Relaxed point defects in Nb13Pt3 (Amm2)

Each is one defect in a periodic cell, named by the atoms that it adds and removes. Nearby atoms may have rearranged, and its site needn't be the most stable one. Unless it was free, the lattice is the bulk crystal's, which may come from another functional.

Cu in place of one Nb atom (CuNb51Pt12), relaxed in r2SCAN:
64
Lattice="-6.6678 0 9.0831 6.6678 9.21 0 13.3355 18.4199 -18.1662" pbc="T T T"
Nb 16.669 23.025 -18.137
Pt 11.74 18.42 -15.884
Pt 16.669 23.025 -13.801
Nb 13.336 18.42 -13.682
Nb 14.994 20.731 -13.658
Nb 10.023 18.42 -13.633
Nb 9.995 16.085 -11.407
Nb 11.682 18.42 -11.406
Nb 13.336 20.7 -11.394
Pt 8.378 13.827 -11.32
Nb 8.331 18.42 -11.327
Pt 10.051 18.42 -9.213
Nb 13.336 23.055 -9.166
Nb 8.321 11.521 -9.098
Nb 10.002 13.815 -9.054
Nb 8.346 16.18 -9.063
Nb 13.336 18.42 -9.123
Nb 8.346 20.66 -9.063
Nb 11.682 20.731 -9.098
Nb 8.329 13.83 -6.869
Nb 6.668 16.116 -6.877
Nb 10.008 16.201 -6.887
Nb 10.008 20.639 -6.887
Nb 11.674 23.04 -6.869
Pt 5.067 9.21 -6.757
Nb 6.668 11.571 -6.835
Pt 8.264 18.42 -6.801
Pt 10.002 13.815 -4.718
Nb 5.009 16.109 -4.575
Nb 8.326 16.109 -4.575
Nb 5.005 6.913 -4.546
Nb 6.668 9.21 -4.536
Nb 5.005 11.507 -4.546
Nb 8.33 11.507 -4.546
Nb 6.668 13.818 -4.544
Nb 9.98 18.42 -4.55
Nb 3.34 6.876 -2.323
Nb 3.34 11.544 -2.323
Nb 6.668 11.471 -2.283
Nb 6.668 16.14 -2.31
Nb 8.321 18.42 -2.323
Pt 1.71 4.592 -2.237
Nb 5.004 9.21 -2.244
Pt 4.957 13.802 -2.237
Pt 3.284 9.21 -0.13
Nb 6.668 13.785 -0.083
Nb 1.653 6.899 -0.015
Nb 4.99 6.97 0.02
Cu 6.668 9.21 -0.008
Nb 4.99 11.45 0.02
Nb 5.014 16.109 -0.015
Nb 0 2.304 2.206
Nb 1.662 4.59 2.214
Nb 0 6.849 2.248
Nb 3.328 6.991 2.196
Nb 3.328 11.429 2.196
Nb 5.006 13.8 2.214
Pt 1.601 9.21 2.326
Nb -1.658 2.311 4.508
Nb 0 4.602 4.539
Nb 1.662 6.913 4.537
Nb -3.34 2.334 6.76
Pt -1.71 4.617 6.846
Nb 0 6.949 6.8

Cu in place of one Pt atom (CuNb52Pt11), relaxed in r2SCAN:
64
Lattice="-6.6678 0 9.0831 6.6678 9.21 0 13.3355 18.4199 -18.1662" pbc="T T T"
Nb 16.669 23.024 -18.141
Nb 13.329 18.42 -13.693
Nb 10.002 18.42 -13.601
Nb 14.994 20.721 -13.642
Nb 10.002 16.064 -11.414
Nb 11.685 18.42 -11.398
Nb 13.338 20.68 -11.388
Pt 8.343 13.823 -11.325
Pt 11.66 23.017 -11.325
Pt 10.002 18.42 -9.24
Nb 13.336 23.025 -9.165
Nb 10.002 13.816 -9.058
Nb 8.33 16.129 -9.097
Nb 11.674 16.129 -9.097
Nb 11.674 20.711 -9.097
Nb 8.324 13.819 -6.861
Nb 10.002 16.189 -6.872
Nb 10.002 20.651 -6.872
Nb 11.68 23.021 -6.861
Pt 5.014 9.21 -6.765
Nb 6.677 11.551 -6.846
Nb 6.658 16.079 -6.846
Pt 8.322 18.42 -6.765
Pt 10.002 13.825 -4.712
Pt 10.002 23.015 -4.712
Nb 5.01 11.511 -4.559
Nb 8.331 11.525 -4.557
Nb 6.668 13.815 -4.551
Nb 5.005 16.105 -4.557
Nb 8.326 16.119 -4.559
Nb 3.334 9.21 -4.501
Nb 3.334 6.839 -2.335
Nb 1.698 9.21 -2.262
Nb 4.97 9.21 -2.262
Nb 6.666 11.47 -2.305
Nb 3.334 11.581 -2.335
Nb 6.67 16.16 -2.305
Pt 1.675 4.597 -2.242
Pt 4.992 13.823 -2.242
Nb 6.668 13.815 -0.082
Nb 1.672 6.929 -0.01
Nb 4.995 6.929 -0.01
Nb 0.003 9.21 -0.005
Cu 3.334 9.21 -0.024
Nb 6.664 9.21 -0.005
Nb 1.672 11.491 -0.01
Nb 4.995 11.491 -0.01
Nb -0.01 2.341 2.237
Nb 1.656 4.601 2.222
Nb 0.01 6.869 2.237
Nb 3.334 6.961 2.222
Nb 3.334 11.459 2.222
Nb 5.012 13.819 2.222
Pt 1.697 9.21 2.266
Pt 4.971 9.21 2.266
Nb -1.663 2.315 4.527
Nb 0 4.605 4.532
Nb -1.658 6.909 4.524
Nb 1.663 6.895 4.527
Nb 0.007 9.21 4.473
Nb -3.334 2.356 6.752
Nb -0.002 6.95 6.778
Nb 1.651 9.21 6.768
Nb -5.006 2.291 9.069
